Relaxed structures from a DFT study of the aqueous equilibrium [Ni(H2O)6]²⁺ + CH4N2O ⇌ [Ni(CH4N2O)(H2O)5]²⁺ + H2O; ligand, in any protonation state: urea

They can include metastable forms and fragments. Learned potentials proposed many of the starting structures.

A dissolved species (1 C, 14 H, 2 N, 1 Ni and 6 O atoms, charge +2, triplet), relaxed in B3LYP-D4 in a continuum of water:
24
pbc="F F F"
Ni 0.819 0.259 0.031
N -2.097 -1.484 0.293
C -2.172 -0.258 -0.257
N -3.387 0.239 -0.562
O -1.141 0.44 -0.485
H -1.177 -1.904 0.411
H -2.927 -2.056 0.415
H -4.239 -0.29 -0.408
H -3.452 1.177 -0.943
O 1.29 0.054 -1.992
O 0.365 0.456 2.058
O 2.847 0.23 0.553
O 1 2.347 -0.102
O 0.802 -1.837 0.207
H 0.576 0.362 -2.576
H 2.082 0.541 -2.273
H -0.5 0.094 2.31
H 1.005 0.036 2.657
H 3.32 1.043 0.31
H 3.36 -0.495 0.159
H 0.646 2.798 0.682
H 0.516 2.726 -0.854
H 1.326 -2.183 0.949
H 1.135 -2.295 -0.583

A dissolved species (1 C, 14 H, 2 N, 1 Ni and 6 O atoms, charge +2, triplet), relaxed in B3LYP-D4 in a continuum of water:
24
pbc="F F F"
Ni -0.616 0.622 0.02
N 2.95 -1.416 1.098
C 1.803 -1.184 0.431
N 1.304 -2.158 -0.351
O 1.222 -0.066 0.564
H 3.315 -0.697 1.714
H 3.458 -2.29 1.004
H 0.503 -1.94 -0.942
H 1.806 -3.029 -0.492
O -2.496 1.429 -0.428
O -0.549 1.973 1.624
O -1.558 -0.755 1.273
O -0.864 -0.677 -1.617
O 0.325 2.05 -1.177
H -2.699 1.478 -1.377
H -2.623 2.331 -0.089
H -0.472 1.533 2.487
H 0.206 2.582 1.581
H -1.116 -1.618 1.321
H -2.477 -0.949 1.025
H -1.764 -1.03 -1.713
H -0.647 -0.278 -2.477
H -0.19 2.34 -1.948
H 1.178 1.75 -1.533

A dissolved species (1 C, 14 H, 2 N, 1 Ni and 6 O atoms, charge +2, triplet), relaxed in B3LYP-D4 in a continuum of water:
24
pbc="F F F"
Ni -0.009 0.602 -0.598
N -0.337 -2.977 1.66
C -0.002 -1.698 1.403
N 0.398 -0.918 2.424
O -0.082 -1.262 0.217
H -0.669 -3.56 0.9
H -0.263 -3.375 2.591
H 0.517 -1.298 3.358
H 0.773 0.005 2.209
O 1.284 1.393 0.86
O 0.025 2.44 -1.605
O -1.595 1.344 0.544
O 1.661 0.004 -1.703
O -1.38 -0.111 -2.01
H 1.128 2.333 1.046
H 2.22 1.33 0.609
H -0.857 2.817 -1.762
H 0.451 2.419 -2.478
H -2.462 1.106 0.175
H -1.613 1.024 1.461
H 1.761 -0.962 -1.722
H 1.659 0.28 -2.634
H -1.184 0.146 -2.926
H -1.425 -1.082 -2.019

A dissolved species with 12 outer waters (1 C, 38 H, 2 N, 1 Ni and 18 O atoms, charge +2, triplet), relaxed in B3LYP-D4 in a continuum of water:
60
pbc="F F F"
Ni -0.06 0.13 0.125
N -3.005 -1.66 -0.032
C -3.077 -0.382 -0.463
N -4.265 0.086 -0.887
O -2.067 0.381 -0.448
H -2.064 -2.039 0.119
H -3.776 -2.298 -0.205
H -5.093 -0.5 -0.907
H -4.343 1.056 -1.174
O 0.494 -0.32 -1.841
O -0.631 0.58 2.106
O 1.961 0.019 0.749
O 0.214 2.203 -0.258
O -0.257 -1.915 0.512
H -0.081 0.026 -2.575
H 1.421 -0.03 -2.062
H -1.39 0.013 2.411
H 0.105 0.355 2.722
H 2.44 0.835 0.476
H 2.465 -0.726 0.315
H -0.088 2.728 0.528
H -0.382 2.488 -0.996
H -0.094 -2.226 1.437
H 0.25 -2.488 -0.108
O -2.481 -1.185 2.993
H -1.752 -1.828 3.131
H -2.902 -1.464 2.16
O 5.318 -3.267 0.767
H 5.226 -3.209 1.731
H 5.316 -4.219 0.581
O -0.968 0.685 -3.875
H -1.35 1.451 -3.382
H -1.728 0.138 -4.123
O 3.094 0.29 -2.34
H 3.197 1.075 -1.762
H 3.401 -0.459 -1.785
O 1.594 -0.363 3.408
H 2.184 0.065 4.046
H 1.981 -0.219 2.511
O 1.066 -2.991 -1.608
H 0.789 -2.117 -1.97
H 0.748 -3.667 -2.225
O 3.355 -1.86 -0.556
H 4.036 -2.397 -0.088
H 2.697 -2.483 -0.931
O 2.915 2.32 -0.433
H 3.368 3.096 -0.072
H 1.95 2.529 -0.443
O -0.024 -2.548 3.133
H 0.293 -3.404 3.458
H 0.64 -1.876 3.415
O -0.668 3.315 2.057
H -1.547 3.718 1.992
H -0.831 2.367 2.268
O -3.428 4.742 -2.145
H -3.614 5.125 -1.273
H -4.303 4.564 -2.524
O -1.749 2.562 -2.084
H -2.378 3.322 -2.081
H -2.121 1.873 -1.491
